Relaxed point defects in ZnScAlO4 (Cmcm)

Each is one defect in a periodic cell, named by the atoms that it adds and removes. Nearby atoms may have rearranged, and its site needn't be the most stable one. Unless it was free, the lattice is the bulk crystal's, which may come from another functional.

O in place of one Sc atom (Al12O49Sc11Zn12, charge -2, atomic moments summing to 0.9 μB), loosely relaxed in r2SCAN:
84
Lattice="8.5145 -4.3667 0 0 8.7333 6.2738 0 -8.7333 6.2738" pbc="T T T"
O 4.232 -4.214 1.53
Zn 2.612 -1.47 1.465
Al 5.621 -3.068 1.623
O 1.603 0.142 1.749
O 6.883 -4.25 1.819
O 8.504 -6.485 3.024
Sc 8.512 -4.395 2.967
O 5.62 -2.05 3.043
O 2.899 2.301 3.03
Sc 2.863 -4.357 3.132
Sc 5.658 -0.012 3.134
O 2.829 -2.29 3.225
O 5.665 -6.681 3.281
O 8.508 -2.299 3.268
O 7.187 -8.836 4.69
Al 5.701 -5.671 4.695
Al 0.028 -5.634 4.661
O 1.41 -4.47 4.694
O 4.332 -4.497 4.707
O 7.061 -4.51 4.739
Zn 0.029 -2.897 4.749
Zn 5.747 -2.942 4.724
Al 2.836 -1.303 4.66
Al 8.484 -1.287 4.674
O 1.453 -0.165 4.722
O 4.193 -0.117 4.712
O 7.117 -0.135 4.712
Zn 2.701 1.418 4.714
Al 5.492 2.996 4.716
O 1.348 4.219 4.676
O 4.215 4.224 4.725
Zn 2.762 -7.239 4.761
Zn 8.509 1.51 4.76
O 5.738 -6.665 6.124
O 0.161 -6.571 6.085
O 2.862 -2.297 6.1
O 8.513 -2.298 6.09
O 5.669 2.062 6.146
O 2.933 6.419 6.054
Sc 5.73 -8.734 6.292
Sc 2.863 -4.366 6.275
Sc 8.511 -4.382 6.278
Sc 5.663 -0.022 6.279
Sc 2.751 4.362 6.289
O 5.685 -2.081 6.442
O 2.832 2.286 6.422
O 5.75 -10.816 6.464
O 2.943 -6.419 6.461
O 0.031 -2.088 6.471
O 0.121 6.541 6.459
Zn 8.493 -10.287 7.802
O 4.296 -8.581 7.823
Zn 5.74 -5.808 7.831
O 1.392 -4.244 7.84
O 7.067 -4.234 7.846
Zn 8.5 -1.483 7.803
Zn 2.802 -1.436 7.819
O 1.476 0.142 7.817
O 7.13 0.087 7.844
Zn 5.743 2.938 7.844
O 7.177 -8.623 7.885
Al 2.908 -7.447 7.876
O 4.327 -4.249 7.851
Al 0.02 -3.091 7.892
Al 5.696 -3.084 7.87
O 4.208 0.126 7.852
Al 2.844 1.302 7.87
Al 8.499 1.255 7.87
O 1.356 4.441 7.886
O 0.011 -2.067 9.302
O 5.683 -2.08 9.29
O 2.875 2.318 9.283
Sc 2.803 -4.388 9.394
Sc 5.699 0.004 9.424
O 5.67 -6.663 9.547
O 2.922 -2.341 9.508
O 0.012 2.095 9.52
Sc 0.089 0.027 9.561
O 1.749 -0.08 10.667
O 6.76 -4.425 10.762
Al 2.929 -1.296 10.91
Zn 5.412 -2.822 11.028
O 4.356 -0.211 11.007
O 7.895 -4.276 11.638

O in place of one Sc atom (Al12O49Sc11Zn12, charge -4, atomic moments summing to 0.9 μB), loosely relaxed in r2SCAN:
84
Lattice="8.5145 -4.3667 0 0 8.7333 6.2738 0 -8.7333 6.2738" pbc="T T T"
Zn 2.114 -1.555 1.238
O 7.404 -3.529 1.275
Al 5.641 -3.083 1.726
O 1.583 0.184 1.754
O 6.336 -4.597 2.608
O 2.873 2.315 2.939
Sc 8.418 -4.331 2.962
O 8.444 -6.458 3.052
Sc 2.857 -4.3 3.053
O 2.758 -2.245 3.052
O 5.602 -2.01 3.116
Sc 5.68 0.038 3.075
O 5.529 -6.848 3.281
O 0.027 2.105 3.319
Al 5.741 -5.653 4.537
Al 0.101 -5.539 4.532
Al 2.826 -1.285 4.506
O 7.21 -8.814 4.611
O 4.33 -4.503 4.634
O 1.439 -4.387 4.618
O 4.182 -0.096 4.639
Zn 2.745 1.46 4.643
Al 5.629 3.099 4.635
O 1.354 4.277 4.646
Zn 2.868 -7.33 4.658
Al 8.499 -1.222 4.686
O 1.453 -0.143 4.671
O 7.138 -0.067 4.721
O 4.174 4.082 4.679
Zn 8.486 -7.21 4.787
Zn 5.746 -2.956 4.761
Zn 0.047 5.981 4.845
O 7.091 -4.5 4.884
O 2.888 -2.31 5.937
O 2.828 6.379 5.943
O 5.773 -6.656 6.005
O 0.099 -6.453 5.961
O 0 2.099 6.08
O 5.678 2.085 6.084
Sc 5.703 -8.767 6.232
Sc 2.888 -4.4 6.216
Sc 5.637 -0.005 6.216
Sc 2.827 4.355 6.192
Sc 0.044 0.008 6.265
O 2.901 -6.453 6.364
O 5.685 -2.067 6.447
O 2.803 2.255 6.394
O 5.63 -10.767 6.543
O 0.085 -2.078 6.509
O 0.173 6.645 6.587
Zn 5.779 -5.844 7.731
Zn 2.841 -1.468 7.659
O 4.193 4.544 7.721
O 7.208 -8.636 7.843
O 4.371 -8.459 7.775
Al 2.915 -7.456 7.811
Zn -0.001 -5.973 7.789
O 1.435 -4.271 7.785
O 4.356 -4.266 7.766
O 7.103 -4.249 7.827
Zn 8.462 -1.473 7.782
O 1.487 0.101 7.805
O 4.185 0.121 7.777
O 7.098 0.099 7.792
Al 2.81 1.28 7.833
Zn 5.431 2.778 7.832
Al 0.068 -3.132 7.896
Al 5.727 -3.099 7.878
Al 8.435 1.248 7.92
O 1.31 4.454 7.859
O 5.75 -2.091 9.245
O 2.851 2.331 9.217
O 0.059 -2.131 9.315
Sc 2.895 -4.377 9.37
O 2.924 -2.316 9.363
Sc 5.676 -0.158 9.394
O 5.697 -6.64 9.484
Sc 0.066 -0.036 9.5
O 0.071 2.082 9.48
O 1.668 -0.152 10.715
O 7.029 -4.597 10.809
Al 2.956 -1.349 10.816
O 4.291 -0.181 10.965
Zn 6.979 -3.106 11.912

O in place of one Al atom (Al11O49Sc12Zn12, charge +1), loosely relaxed in r2SCAN:
84
Lattice="8.5145 -4.3667 0 0 8.7333 6.2738 0 -8.7333 6.2738" pbc="T T T"
O 7.04 -4.258 1.567
O 4.302 -4.247 1.571
Al 5.681 -3.08 1.571
Zn 2.838 -1.463 1.57
O 1.454 0.116 1.569
O 8.502 -6.43 3.026
O 5.647 -2.112 3.017
O 2.923 2.242 3.027
Sc 2.851 -4.355 3.14
Sc 8.508 -4.348 3.136
Sc 5.643 -0.037 3.112
O 5.665 -6.667 3.285
O 2.821 -2.298 3.291
O 0.016 2.059 3.268
O 7.144 -8.841 4.724
Zn 2.86 -7.306 4.677
Al 5.702 -5.668 4.71
O 1.362 -4.475 4.73
O 4.331 -4.511 4.704
Zn 0 -2.98 4.693
Zn 5.64 -2.925 4.72
Al 2.811 -1.311 4.721
O 4.183 -0.154 4.737
O 7.148 -0.109 4.685
Zn 2.862 1.423 4.734
Al 0.001 3.09 4.655
Al 5.703 3.065 4.701
O 4.335 4.226 4.71
O 1.367 4.258 4.683
Zn 0.002 5.752 4.716
Al 8.511 -10.01 4.753
O 7.08 -4.51 4.753
O 1.429 -0.158 4.756
O 0.006 -6.673 6.14
O 5.808 -6.672 6.137
O 2.73 -2.315 6.148
O 8.502 -2.208 6.133
O 5.669 2.067 6.125
O 2.824 6.437 6.121
Sc 8.511 -13.081 6.274
Sc 5.641 -8.762 6.297
Sc 2.861 -4.407 6.298
Sc 5.672 0.007 6.273
Sc 0 0.195 6.279
Sc 2.853 4.378 6.273
O 5.639 -10.842 6.4
O 2.918 -6.494 6.384
O 5.655 -2.062 6.417
O 2.814 2.308 6.416
O 8.506 2.301 6.381
O 0 -2.061 6.704
O 6.947 -8.861 7.84
O 4.17 -8.627 7.843
Al 2.821 -7.446 7.842
Zn 5.694 -5.823 7.843
Zn 0.002 -5.683 7.841
O 1.581 -4.515 7.847
O 4.362 -4.258 7.842
O 7.081 -4.182 7.843
Al 5.678 -3.055 7.844
O 0.009 -2.806 7.836
Zn 2.828 -1.444 7.842
O 4.192 0.125 7.841
O 1.452 0.173 7.839
O 7.142 0.161 7.842
Al 2.847 1.314 7.841
Al 8.511 1.337 7.841
Zn 5.662 2.907 7.842
Zn 0.017 3.01 7.842
O 1.371 4.537 7.842
O 0.002 -2.066 8.971
O 5.649 -2.063 9.273
O 2.807 2.309 9.266
Sc 2.866 -4.407 9.389
Sc 5.669 0.009 9.409
Sc 0.003 0.192 9.401
O 5.812 -6.674 9.549
O 2.724 -2.313 9.538
O 8.496 -2.211 9.551
O 7.083 -4.512 10.93
O 1.427 -0.158 10.928
O 4.182 -0.149 10.947
Zn 5.657 -2.924 10.972
Al 2.812 -1.309 10.964

O in place of one Al atom (Al11O49Sc12Zn12, charge -1), loosely relaxed in r2SCAN:
84
Lattice="8.5145 -4.3667 0 0 8.7333 6.2738 0 -8.7333 6.2738" pbc="T T T"
O 4.301 -4.251 1.569
O 7.05 -4.262 1.568
Al 5.689 -3.08 1.568
Zn 2.856 -1.469 1.569
O 1.454 0.102 1.569
O 5.615 -2.155 3.037
O 0.002 -2.075 3.049
O 2.895 2.223 3.026
Sc 5.675 -0.063 3.106
Sc 0 0.022 3.131
Sc 2.846 -4.364 3.15
O 5.697 -6.656 3.285
O 2.823 -2.298 3.292
O 0.026 2.073 3.258
Zn 8.501 1.442 4.606
O 7.165 -8.832 4.733
Zn 2.878 -7.312 4.672
Al 5.708 -5.678 4.713
O 1.374 -4.468 4.726
O 4.33 -4.536 4.696
O 7.076 -4.5 4.743
Zn 5.617 -2.944 4.74
Al 2.835 -1.317 4.734
O 4.194 -0.153 4.74
O 7.167 -0.099 4.677
Zn 2.884 1.422 4.737
Al 0.011 3.104 4.653
Al 5.708 3.056 4.697
O 4.33 4.197 4.715
O 1.376 4.265 4.686
Zn 8.499 -7.29 4.804
Al 0.009 -5.63 4.76
O 1.441 -0.165 4.757
O 5.796 -6.692 6.116
O 2.83 -2.341 6.131
O 5.697 2.078 6.125
O 0.019 2.171 6.126
O 2.822 6.436 6.12
O 0.024 -6.659 6.155
Sc 5.673 -8.797 6.305
Sc 0 -8.711 6.28
Sc 2.859 -4.426 6.307
Sc 8.508 -4.179 6.273
Sc 5.668 0.008 6.285
Sc 2.847 4.37 6.261
O 5.615 -10.889 6.372
O 2.895 -6.511 6.383
O 5.709 -2.064 6.414
O 2.833 2.295 6.428
O 0.003 6.657 6.361
O 0.193 -1.974 6.649
O 6.887 -8.971 7.841
O 4.168 -8.636 7.843
Al 2.823 -7.456 7.841
O 7.945 -6.792 7.839
Zn 5.811 -5.861 7.842
Zn 0.037 -5.576 7.844
O 1.589 -4.394 7.843
O 4.385 -4.297 7.842
O 7.089 -4.155 7.842
Al 5.653 -3.051 7.841
Zn 2.122 -1.791 7.843
O 1.464 0.181 7.842
O 4.31 0.22 7.841
O 7.169 0.158 7.843
Al 2.889 1.263 7.841
Zn 5.638 2.902 7.842
Zn 0.024 3.004 7.846
O 1.387 4.543 7.843
Al 0.007 5.711 7.842
O 0.191 -1.976 9.03
O 5.708 -2.064 9.268
O 2.83 2.295 9.255
Sc 2.859 -4.428 9.378
Sc 8.507 -4.182 9.41
Sc 5.666 0.008 9.4
O 5.796 -6.692 9.568
O 2.829 -2.342 9.554
O 0.019 2.167 9.564
O 7.076 -4.501 10.941
Zn 5.618 -2.944 10.943
O 1.439 -0.169 10.927
O 4.192 -0.153 10.944
Al 2.834 -1.318 10.951

O in place of one Al atom (Al11O49Sc12Zn12, charge -3), loosely relaxed in r2SCAN:
84
Lattice="8.5145 -4.3667 0 0 8.7333 6.2738 0 -8.7333 6.2738" pbc="T T T"
O 4.313 -4.26 1.543
Zn 2.795 -1.45 1.481
O 7.035 -4.238 1.56
Al 5.675 -3.074 1.568
O 1.463 0.154 1.55
O 5.636 -2.09 2.996
O 2.854 2.266 3.006
Sc 2.847 -4.381 3.13
O 0.018 -2.071 3.126
Sc 0.008 0.025 3.103
Sc 5.669 0.02 3.097
O 5.718 -6.651 3.222
O 2.826 -2.291 3.209
O 8.5 -2.269 3.162
O 4.342 -4.527 4.641
Al 0.004 3.024 4.616
Al 5.773 3.076 4.591
Al 8.512 -10.032 4.711
O 7.136 -8.89 4.687
Zn 2.89 -7.275 4.659
Al 5.733 -5.671 4.662
O 1.379 -4.528 4.665
O 7.046 -4.44 4.66
Zn 5.651 -2.914 4.701
Al 2.803 -1.31 4.664
O 4.194 -0.16 4.702
O 7.151 -0.189 4.702
O 1.486 -0.077 4.651
Zn 2.887 1.45 4.706
O 1.393 4.157 4.723
O 4.326 4.192 4.687
Zn 0.015 -2.967 4.832
Zn 0.066 5.565 5.154
O 5.735 -6.711 6.044
O 2.753 -2.354 6.036
O 5.758 2.063 6.022
O 2.765 6.413 6.04
O 0.022 2.108 6.081
O 8.494 -10.967 6.176
Sc 5.623 -8.769 6.25
Sc 0.009 0.053 6.249
Sc 2.887 4.325 6.241
Sc 8.504 -13.016 6.258
Sc 2.916 -4.416 6.284
Sc 5.65 -0.031 6.262
O 5.576 -10.836 6.409
O 2.883 -6.482 6.37
O 8.506 -6.286 6.365
O 5.688 -2.088 6.408
O 2.874 2.27 6.427
O 0.013 6.742 6.636
Zn 6.758 -6.405 7.694
Zn 1.704 -2.109 7.699
Zn 8.505 -9.841 7.81
O 6.92 -8.688 7.79
O 4.153 -8.643 7.818
Al 2.849 -7.415 7.83
O 1.559 -4.327 7.79
O 4.26 -4.18 7.816
O 7.087 -4.173 7.817
Al 5.644 -3.121 7.826
O 7.183 0.119 7.845
O 1.45 0.16 7.822
O 4.344 0.247 7.809
Al 2.874 1.21 7.827
Zn 0.016 2.905 7.808
Zn 5.688 2.878 7.755
O 1.383 4.499 7.839
Al 0.014 5.666 7.992
O 8.477 -6.381 8.726
O 5.662 -2.08 9.238
O 2.857 2.284 9.216
Sc 2.885 -4.373 9.332
O 5.747 -6.66 9.447
Sc 8.509 -4.31 9.4
Sc 5.655 -0.018 9.376
O 2.674 -2.313 9.484
O 0.012 2.105 9.541
O 8.371 -6.196 10.163
Al 2.75 -1.303 10.879
O 4.174 -0.183 10.901
O 6.992 -4.329 11.017
Zn 5.593 -2.889 10.958
O 1.495 -0.014 11.004

O in place of one Al atom (Al11O49Sc12Zn12, charge -5), loosely relaxed in r2SCAN:
84
Lattice="8.5145 -4.3667 0 0 8.7333 6.2738 0 -8.7333 6.2738" pbc="T T T"
Sc 8.492 -4.334 0.045
O 4.33 -4.262 1.577
O 7.056 -4.262 1.613
Al 5.708 -3.109 1.592
Zn 2.761 -1.486 1.578
O 1.464 0.112 1.572
O 8.37 -6.445 2.743
O 2.766 2.325 2.898
O 5.544 -2.168 3.03
Sc 2.849 -4.334 3.149
O 8.416 -2.308 3.219
Sc 5.561 -0.123 3.188
O 2.707 -2.266 3.326
Sc 0.095 -0.067 3.299
O 5.711 -6.67 3.381
Zn 8.371 -7.432 4.438
Zn 2.793 -7.292 4.613
O 1.675 0.358 4.594
Zn 3.233 1.548 4.61
Al 6.061 2.962 4.591
O 7.139 -8.933 4.722
O 1.37 -4.56 4.671
O 4.305 -4.54 4.716
O 6.984 -4.405 4.745
Al 8.512 -1.388 4.684
O 7.128 -0.237 4.702
O 1.392 4.132 4.723
O 4.374 4.162 4.683
Zn 0.22 5.688 4.669
Al 0.011 -5.723 4.783
Al 5.714 -5.659 4.808
Zn 5.606 -2.902 4.781
Al 2.48 -1.276 4.821
O 4.18 -0.269 4.792
O 0.617 -1.547 5.115
O 0.009 2.078 6.149
O 5.85 2.075 6.119
O 2.899 6.416 6.116
O 5.897 -6.697 6.191
O 2.853 -2.348 6.179
Sc 2.949 4.307 6.241
Sc 5.629 -8.75 6.317
O 0.046 -6.607 6.268
O 2.919 -6.511 6.334
Sc 2.869 -4.403 6.306
Sc 0.021 -0.017 6.337
Sc 5.663 -0.03 6.262
O 3.016 2.312 6.393
O 0.148 6.653 6.355
O 5.657 -10.808 6.469
O 5.654 -2.053 6.469
O 0.002 -1.561 7.679
Al 0.022 5.587 7.701
O 4.131 -8.671 7.825
Al 2.822 -7.443 7.8
O 1.512 -4.296 7.836
O 4.222 -4.159 7.846
Zn 1.767 -2.183 7.779
O 7.188 0.045 7.84
Al 2.933 1.304 7.811
O 1.413 4.457 7.808
Zn 8.497 -9.892 7.917
O 6.911 -8.681 7.905
O 7.045 -3.985 7.922
Al 5.58 -3.06 7.885
O 1.499 0.345 7.867
O 4.375 0.3 7.855
Zn 0.022 2.792 7.889
Zn 5.799 2.852 7.88
Zn 6.76 -6.589 8.068
O 2.903 2.346 9.226
Sc 8.49 -4.446 9.328
O 5.494 -2.052 9.324
Sc 2.921 -4.438 9.375
Sc 5.645 -0.018 9.389
O 5.361 -6.822 9.598
O 2.447 -2.351 9.638
O 0.012 2.045 9.631
O 7.688 -6.212 10.019
Zn 5.574 -2.928 11.025
Al 2.775 -1.296 10.974
O 4.173 -0.161 10.95
O 1.458 -0.09 11.01
O 7.011 -4.231 11.142

O in place of one Al atom (Al11O49Sc12Zn12, charge -2, atomic moments summing to 0.9 μB), loosely relaxed in r2SCAN:
84
Lattice="8.5145 -4.3667 0 0 8.7333 6.2738 0 -8.7333 6.2738" pbc="T T T"
O 4.309 -4.262 1.539
Zn 2.795 -1.46 1.463
O 7.033 -4.249 1.561
Al 5.675 -3.082 1.568
O 1.465 0.149 1.553
O 5.65 -2.09 2.992
O 2.874 2.266 3.005
Sc 2.845 -4.38 3.128
Sc 0.005 0.028 3.101
Sc 5.667 0.006 3.092
O 5.707 -6.649 3.217
O 2.829 -2.289 3.199
O 8.507 -2.269 3.163
O 0.014 -2.069 3.162
O 4.344 -4.522 4.639
Al 2.802 -1.304 4.648
Al 0.001 3.027 4.612
Al 5.745 3.078 4.578
Al 8.512 -10.017 4.722
O 7.137 -8.878 4.693
Zn 2.884 -7.277 4.652
Al 5.731 -5.668 4.654
O 1.379 -4.516 4.674
O 7.057 -4.45 4.678
Zn 5.652 -2.913 4.699
O 4.192 -0.156 4.693
O 7.151 -0.182 4.703
O 1.473 -0.084 4.668
Zn 2.881 1.45 4.707
O 1.382 4.169 4.721
O 4.321 4.199 4.677
Zn 0.011 -2.963 4.863
Zn 0.043 5.547 5.207
O 5.767 -6.704 6.045
O 2.729 -2.343 6.03
O 5.745 2.056 6
O 2.764 6.41 6.016
O 0.014 2.12 6.092
O 8.496 -10.966 6.175
Sc 5.618 -8.784 6.247
Sc 0.007 0.104 6.236
Sc 2.882 4.325 6.242
Sc 8.504 -13.009 6.268
Sc 2.924 -4.431 6.281
Sc 5.637 -0.04 6.265
O 5.588 -10.843 6.405
O 2.896 -6.491 6.366
O 5.687 -2.098 6.409
O 2.855 2.268 6.426
O 8.513 -6.32 6.459
O 0.008 6.75 6.653
Zn 6.792 -6.424 7.667
Zn 1.706 -2.107 7.672
Zn 5.671 2.865 7.739
Zn 8.504 -9.845 7.811
O 6.927 -8.669 7.784
O 4.159 -8.649 7.817
Al 2.854 -7.422 7.83
O 1.554 -4.315 7.782
O 4.255 -4.184 7.818
O 7.097 -4.196 7.822
Al 5.644 -3.131 7.827
O 1.432 0.147 7.826
O 7.178 0.135 7.845
O 4.333 0.244 7.809
Al 2.865 1.207 7.826
Zn 0.014 2.944 7.812
O 1.378 4.515 7.841
Al 0.01 5.681 8.019
O 8.497 -6.443 8.785
O 5.666 -2.089 9.24
O 2.834 2.283 9.214
Sc 2.879 -4.375 9.33
O 5.827 -6.649 9.422
Sc 8.509 -4.242 9.405
O 2.633 -2.295 9.448
Sc 5.653 -0.018 9.372
O 0.003 2.126 9.542
O 8.442 -6.209 10.151
Al 2.755 -1.299 10.86
O 4.173 -0.18 10.896
O 7.005 -4.364 10.993
Zn 5.608 -2.896 10.957
O 1.482 -0.023 10.991

O in place of one Al atom (Al11O49Sc12Zn12, charge -4, atomic moments summing to 0.9 μB), loosely relaxed in r2SCAN:
84
Lattice="8.5145 -4.3667 0 0 8.7333 6.2738 0 -8.7333 6.2738" pbc="T T T"
O 1.447 0.136 1.55
O 4.315 -4.272 1.569
O 7.036 -4.25 1.579
Al 5.679 -3.099 1.577
Zn 2.737 -1.484 1.63
O 4.118 0.047 1.561
O 8.472 -6.389 2.856
O 5.548 -2.168 3.029
O 2.739 2.281 2.96
Sc 2.845 -4.36 3.156
O 8.415 -2.239 3.202
Sc 5.549 -0.107 3.183
Sc 0.023 0.072 3.161
O 5.732 -6.662 3.318
O 2.714 -2.299 3.373
Zn 8.393 -7.418 4.48
Al 6.012 2.989 4.55
Zn 2.826 -7.289 4.641
O 1.54 0.173 4.583
O 7.145 -8.92 4.711
O 1.388 -4.561 4.68
O 4.337 -4.553 4.701
O 7.038 -4.441 4.715
Al 8.496 -1.338 4.683
O 7.113 -0.2 4.705
Zn 3.066 1.482 4.664
O 1.374 4.174 4.731
O 4.376 4.164 4.69
Zn 0.171 5.726 4.709
Al 0.016 -5.707 4.765
Al 5.739 -5.674 4.757
Zn 5.605 -2.915 4.775
O 4.136 -0.24 4.799
Al 2.542 -1.333 4.871
O 0.67 -1.75 5.523
O 5.905 -6.706 6.143
O 0.041 2.083 6.128
O 5.821 2.077 6.065
O 0.036 -6.593 6.249
O 2.999 -2.361 6.228
Sc 2.925 4.32 6.239
O 2.859 6.428 6.152
Sc 8.486 -13.043 6.277
Sc 5.623 -8.761 6.307
Sc 2.909 -4.414 6.318
Sc 0.002 0.004 6.316
Sc 5.659 -0.018 6.266
O 5.634 -10.814 6.446
O 2.939 -6.512 6.361
O 2.946 2.298 6.409
O 0.096 6.687 6.396
O 5.736 -2.061 6.457
O 0.001 -1.726 7.604
Al 2.828 -7.443 7.822
O 1.552 -4.297 7.835
Zn 1.863 -2.141 7.8
O 4.371 0.294 7.848
Al 2.911 1.271 7.823
Zn 5.723 2.857 7.818
O 1.404 4.488 7.826
Al 0.027 5.648 7.771
Zn 8.502 -9.83 7.875
O 6.888 -8.687 7.896
O 4.266 -4.199 7.866
O 7.075 -4.048 7.893
Al 5.612 -3.08 7.869
O 7.191 0.103 7.851
O 1.502 0.248 7.857
Zn 0.012 2.861 7.855
Zn 6.694 -6.568 8.022
O 2.882 2.315 9.233
O 5.542 -2.056 9.295
Sc 2.926 -4.45 9.379
Sc 8.505 -4.376 9.355
Sc 5.651 -0.016 9.388
O 5.388 -6.795 9.531
O 2.499 -2.356 9.648
O 0.012 2.074 9.595
O 7.743 -6.173 9.93
O 4.173 -0.165 10.947
Zn 5.566 -2.915 11.002
Al 2.777 -1.301 10.994
O 1.462 -0.083 11.002
O 7.013 -4.23 11.093

Zn in place of one O atom (Al12O47Sc12Zn13, charge +4), loosely relaxed in r2SCAN:
84
Lattice="8.5145 -4.3667 0 0 8.7333 6.2738 0 -8.7333 6.2738" pbc="T T T"
O 4.254 -4.363 1.618
O 7.052 -4.275 1.613
Al 5.562 -3.235 1.641
Zn 2.803 -1.549 1.557
O 4.247 0.028 1.621
O 1.459 0.087 1.607
O 6.047 -2.094 2.937
O 2.471 2.288 2.93
O 0.071 -2.256 3.043
Sc 8.509 -4.7 3.124
Sc 2.777 -4.426 3.164
Sc 5.658 0.102 3.198
O 5.748 -6.694 3.298
O 2.968 -2.332 3.269
O 1.443 -0.143 4.636
Zn 2.8 -7.284 4.74
Al 5.698 -5.65 4.683
O 7.097 -4.499 4.666
O 4.364 -4.448 4.666
Zn 5.791 -2.902 4.715
Al 2.85 -1.286 4.662
O 4.182 -0.089 4.668
O 7.123 -0.079 4.725
Zn 2.746 1.46 4.703
Al 5.661 3.074 4.721
O 1.372 4.273 4.71
O 4.306 4.252 4.733
Zn 0.045 5.936 4.707
O 7.126 -8.908 4.795
Zn 8.509 -7.366 4.805
Al 0.001 -5.664 4.768
O 1.398 -4.541 4.808
Al 8.5 -1.022 5.124
O 5.627 -6.611 6.136
O 2.844 -2.231 6.119
O 5.686 2.049 6.12
O 2.865 6.397 6.126
Sc 5.578 -8.611 6.236
Sc 3.024 -4.213 6.237
O 8.505 -2.333 6.166
O 0.005 -6.637 6.28
Sc 0.021 -0.045 6.284
Sc 5.579 0 6.305
Sc 2.861 4.326 6.3
Sc 8.495 4.258 6.285
O 8.495 -6.435 6.44
O 5.674 -2.067 6.41
O 2.822 2.271 6.409
O 5.692 -10.849 6.534
O 2.838 -6.469 6.52
O 0.015 6.614 6.478
Zn 7.3 -10.373 7.628
Zn 1.234 -5.943 7.588
Zn 5.754 -5.768 7.844
O 7.071 -4.211 7.845
O 1.468 -4.092 7.848
Zn 2.811 -1.423 7.85
O 7.128 0.039 7.828
Al 8.498 1.178 7.847
Zn 5.647 2.796 7.846
O 1.348 4.394 7.829
O 7.092 -8.501 7.855
Al 2.927 -7.582 7.906
O 4.332 -4.217 7.871
Al 0.01 -3.056 7.865
Al 5.704 -3.042 7.86
O 1.453 0.132 7.856
O 4.198 0.133 7.875
Al 2.822 1.298 7.861
Zn 8.485 -1.547 7.959
O 8.447 -6.422 9.277
O 5.675 -2.078 9.308
O 2.836 2.273 9.306
Sc 2.927 -4.251 9.45
Sc 0.001 -0.003 9.424
Sc 5.67 -0.028 9.425
O 5.515 -6.621 9.538
O 2.81 -2.258 9.566
O 0.002 2.033 9.67
O 7.043 -4.502 11.022
Zn 5.696 -2.908 11.02
Al 2.83 -1.289 11.009
O 1.445 -0.139 11.043
O 4.185 -0.11 11.007

Zn in place of one O atom (Al12O47Sc12Zn13, charge -2), loosely relaxed in r2SCAN:
84
Lattice="8.5145 -4.3667 0 0 8.7333 6.2738 0 -8.7333 6.2738" pbc="T T T"
O 1.54 -0.168 1.335
Zn 2.943 -1.528 1.539
O 4.314 -4.26 1.614
O 7.037 -4.282 1.59
Al 5.677 -3.113 1.644
O 0.008 -2.089 2.987
Zn 1.036 2.268 2.98
O 5.736 -2.1 3.058
Sc 0.123 -0.034 3.123
Sc 2.844 -4.378 3.181
Sc 5.64 -0.009 3.169
O 2.908 -2.335 3.266
O 5.655 -6.678 3.357
Al 8.483 -9.994 4.605
Zn 2.765 -7.305 4.591
Zn 2.429 1.379 4.62
O 7.126 -8.82 4.707
O 1.351 -4.493 4.705
O 4.292 -4.504 4.732
O 7.022 -4.494 4.716
Zn 0.055 -2.862 4.728
Al 2.867 -1.371 4.714
O 4.183 -0.161 4.723
Zn 8.464 1.47 4.682
O 4.342 4.28 4.742
Al 5.659 -5.656 4.764
Zn 5.679 -2.923 4.787
O 7.125 -0.107 4.775
Al 5.645 3.054 4.752
O 1.384 4.389 4.831
O 1.354 -0.475 4.852
Al 0.028 3.122 4.851
O 8.329 -11.136 5.865
O 2.899 -2.394 6.105
O 2.939 6.391 6.09
O 5.594 -6.606 6.22
O 8.472 -2.311 6.233
O 5.643 2.093 6.199
Sc 5.628 -8.652 6.298
O 2.725 -6.538 6.291
Sc 8.437 -4.42 6.294
Sc 5.631 0.035 6.281
O 2.82 2.248 6.341
Sc 2.866 4.329 6.292
Sc 0.011 8.689 6.263
Sc 2.815 -4.466 6.377
O 8.458 2.267 6.395
O 5.724 -10.771 6.541
O 8.417 -6.478 6.458
O 5.726 -2.013 6.464
Zn 8.082 -10.379 7.62
O 7.086 -8.591 7.831
Al 2.698 -7.476 7.809
O 4.34 -4.06 7.818
Zn 2.778 -1.491 7.766
O 1.457 0.094 7.825
Al 2.812 1.27 7.777
Al 0.006 5.675 7.831
O 4.19 -8.584 7.869
Al 8.485 -7.472 7.873
O 7.022 -4.259 7.888
O 1.447 -4.067 7.872
Al 5.748 -3.01 7.886
Zn 8.512 -1.387 7.854
O 4.192 0.121 7.852
O 7.131 0.163 7.872
Zn 5.708 2.889 7.921
O 1.382 4.519 7.858
Zn 5.37 -5.811 7.971
O 3.182 -6.069 8.817
O 2.841 2.3 9.181
O 8.505 -6.43 9.264
Sc 8.49 -4.381 9.404
Sc 2.895 -4.202 9.438
O 5.757 -2.061 9.352
Sc 5.656 0 9.428
O 2.907 -2.181 9.525
O 0.047 2.072 9.491
O 5.712 -6.711 9.636
O 1.457 -0.17 10.933
O 7.034 -4.55 10.969
Al 2.854 -1.284 10.995
O 4.208 -0.109 11
Zn 5.812 -2.904 11.085
